Relaxed surfaces of TiO (P-62m)

Miller indices refer to the conventional cell with roughly a = 5.0 Å, c = 2.9 Å. A slab's termination, or an adsorbate's site, needn't be the most stable one. Unless it was free, the lattice is the bulk crystal's, which may come from another functional.

A (10-11) slab (12 O and 12 Ti atoms), relaxed in RPBE:
24
Lattice="5.0538 0 0 2.5269 5.252 0 0 0 23.8588" pbc="T T F"
O 4.114 3.144 7.45
Ti 4.996 4.754 7.999
O 1.97 1.573 8.269
Ti 5.074 1.716 8.346
Ti 2.51 3.552 8.678
O 4.08 0.216 9.236
O 4.059 4.631 9.795
Ti 2.526 1.192 10.302
O 1.988 3.216 10.723
Ti 5.062 3.203 10.722
Ti 2.522 5.232 11.117
O 4.057 1.778 11.672
O 1.53 0.993 12.187
Ti 2.522 2.792 12.742
Ti 5.062 4.82 13.137
O 7.042 4.808 13.136
Ti 5.053 1.58 13.557
O 4.059 3.392 14.064
O 1.553 2.556 14.623
Ti 2.51 4.472 15.181
Ti 2.547 1.055 15.513
O 4.497 1.199 15.59
Ti 4.996 3.27 15.859
O 4.114 4.88 16.409

A (10-11) slab with H added as an adsorbate (1 H, 36 O and 36 Ti atoms), relaxed in RPBE with the first 36 atoms held:
73
Lattice="7.5808 5.252 0 -7.5808 5.252 0 0 0 23.8588" pbc="T T F"
O -0.94 3.144 6.2
O 4.114 3.144 6.2
O 1.587 8.396 6.2
Ti -5.112 4.754 6.749
Ti -0.058 4.754 6.749
Ti 4.996 4.754 6.749
O 1.97 1.573 7.019
O -0.557 6.825 7.019
O 4.497 6.825 7.019
Ti 0.02 1.716 7.096
Ti -2.507 6.968 7.096
Ti 2.547 6.968 7.096
Ti -2.544 3.552 7.428
Ti 2.51 3.552 7.428
Ti -0.017 8.804 7.428
O -3.501 5.468 7.986
O 1.553 5.468 7.986
O 6.607 5.468 7.986
O -6.049 4.631 8.545
O -0.995 4.631 8.545
O 4.059 4.631 8.545
Ti -5.055 6.444 9.052
Ti -0.001 6.444 9.052
Ti 5.053 6.444 9.052
O -3.066 3.216 9.473
Ti 0.008 3.203 9.472
O 1.988 3.216 9.473
Ti -2.519 8.455 9.472
O -0.539 8.468 9.473
Ti 2.535 8.455 9.472
Ti -2.532 5.232 9.867
Ti 2.522 5.232 9.867
Ti -0.005 10.484 9.867
O -0.997 1.778 10.422
O -3.524 7.03 10.422
O 1.53 7.03 10.422
O -6.05 6.245 10.936
O -0.997 6.245 10.937
O 4.057 6.247 10.941
Ti -2.531 2.795 11.495
Ti 2.521 2.793 11.486
Ti -0.009 8.042 11.492
Ti -5.044 4.823 11.886
O -3.066 4.8 11.891
Ti 0.012 4.824 11.883
O 1.991 4.811 11.883
Ti 5.064 4.818 11.883
O -0.537 10.057 11.882
Ti -0.003 1.577 12.301
Ti -2.527 6.819 12.317
Ti 2.522 6.833 12.31
O -0.994 3.4 12.813
O 4.057 3.391 12.808
O 1.534 8.64 12.817
O -3.484 2.536 13.398
O 1.551 2.555 13.356
O -0.978 7.807 13.372
Ti -2.529 4.439 13.943
Ti 2.511 4.466 13.924
Ti -0.003 9.714 13.93
Ti 5.086 6.281 14.248
O -0.556 1.2 14.326
Ti -5.043 6.32 14.253
Ti 0.02 6.31 14.264
O 1.971 6.448 14.337
O -3.089 6.46 14.336
Ti -0.027 3.274 14.602
Ti -2.601 8.514 14.61
Ti 2.475 8.5 14.608
O -6.024 4.903 15.123
O -0.912 4.872 15.169
O 4.114 4.873 15.162
H -3.601 3.972 15.462

A (10-11) slab with H added as an adsorbate (1 H, 36 O and 36 Ti atoms), relaxed in RPBE with the first 36 atoms held:
73
Lattice="7.5808 5.252 0 -7.5808 5.252 0 0 0 23.8588" pbc="T T F"
O -0.94 3.144 6.2
O 4.114 3.144 6.2
O 1.587 8.396 6.2
Ti -5.112 4.754 6.749
Ti -0.058 4.754 6.749
Ti 4.996 4.754 6.749
O 1.97 1.573 7.019
O -0.557 6.825 7.019
O 4.497 6.825 7.019
Ti 0.02 1.716 7.096
Ti -2.507 6.968 7.096
Ti 2.547 6.968 7.096
Ti -2.544 3.552 7.428
Ti 2.51 3.552 7.428
Ti -0.017 8.804 7.428
O -3.501 5.468 7.986
O 1.553 5.468 7.986
O 6.607 5.468 7.986
O -6.049 4.631 8.545
O -0.995 4.631 8.545
O 4.059 4.631 8.545
Ti -5.055 6.444 9.052
Ti -0.001 6.444 9.052
Ti 5.053 6.444 9.052
O -3.066 3.216 9.473
Ti 0.008 3.203 9.472
O 1.988 3.216 9.473
Ti -2.519 8.455 9.472
O -0.539 8.468 9.473
Ti 2.535 8.455 9.472
Ti -2.532 5.232 9.867
Ti 2.522 5.232 9.867
Ti -0.005 10.484 9.867
O -0.997 1.778 10.422
O -3.524 7.03 10.422
O 1.53 7.03 10.422
O -6.048 6.247 10.937
O -0.997 6.245 10.938
O 4.058 6.246 10.938
Ti -2.527 2.798 11.489
Ti 2.52 2.793 11.496
Ti -0.008 8.042 11.487
Ti -5.045 4.823 11.889
O -3.062 4.809 11.9
Ti 0.011 4.819 11.88
O 1.991 4.809 11.887
Ti 5.061 4.821 11.886
O -0.541 10.06 11.883
Ti 0.006 1.581 12.304
Ti -2.531 6.827 12.312
Ti 2.523 6.83 12.303
O -0.994 3.396 12.807
O 4.061 3.397 12.817
O 1.526 8.643 12.807
O -3.53 2.56 13.354
O 1.547 2.567 13.391
O -0.972 7.808 13.367
Ti 2.526 4.478 13.936
Ti -0.023 9.714 13.923
Ti -2.537 4.424 13.956
O -0.528 1.169 14.326
Ti -5.033 6.305 14.263
Ti 0.029 6.315 14.256
Ti 5.089 6.342 14.297
O -3.086 6.442 14.33
O 1.98 6.449 14.339
Ti -0.1 3.241 14.615
Ti -2.581 8.528 14.61
Ti 2.454 8.516 14.596
O -0.927 4.933 15.144
H -2.112 2.85 15.228
O -5.994 4.875 15.158
O 4.128 4.888 15.165
